Relaxed crystal structures

Hf2Ni3Pd3 (P63/mmc), relaxed in r2SCAN:
{"group": "P6_3/mmc", "cell": {"a": 5.466, "c": 8.856}, "sites": [["Hf", "2a", 0, 0, 0], ["Hf", "2c", "1/3", "2/3", 0.25], ["Pd", "6g", 0.5, 0, 0], ["Ni", "6h", 0.8271, 0.6542, 0.25]]}

TiNiPd2 (P63/mmc), relaxed in r2SCAN:
{"group": "P6_3/mmc", "cell": {"a": 5.397, "c": 13.072}, "sites": [["Ti", "2b", 0, 0, 0.25], ["Ti", "4f", "1/3", "2/3", 0.0991], ["Ni", "6h", 0.4996, 0.9992, 0.25], ["Pd", "12k", 0.8326, 0.6652, 0.0869]]}

Ti4Ni3Pd9 (Amm2), relaxed in r2SCAN:
{"group": "Amm2", "cell": {"a": 8.806, "b": 5.427, "c": 9.354}, "sites": [["Ti", "4c", 0.2463, 0, 0], ["Ti", "2a", 0, 0, 0.3406], ["Ti", "2b", 0.5, 0, 0.6632], ["Ni", "4c", 0.2513, 0, 0.5041], ["Ni", "2a", 0, 0, 0.8328], ["Pd", "2b", 0.5, 0, 0.1705], ["Pd", "8f", 0.2447, 0.2519, 0.2551], ["Pd", "4d", 0, 0.2454, 0.5799], ["Pd", "4e", 0.5, 0.2456, 0.4218]]}

Ti4Ni3Pd9 (P63/mmc), relaxed in r2SCAN:
{"group": "P6_3/mmc", "cell": {"a": 5.426, "c": 17.561}, "sites": [["Ti", "2a", 0, 0, 0], ["Ti", "4f", "1/3", "2/3", 0.1353], ["Ti", "2d", "1/3", "2/3", 0.75], ["Pd", "6g", 0.5, 0, 0], ["Pd", "12k", 0.834, 0.668, 0.1292], ["Ni", "6h", 0.169, 0.338, 0.25]]}
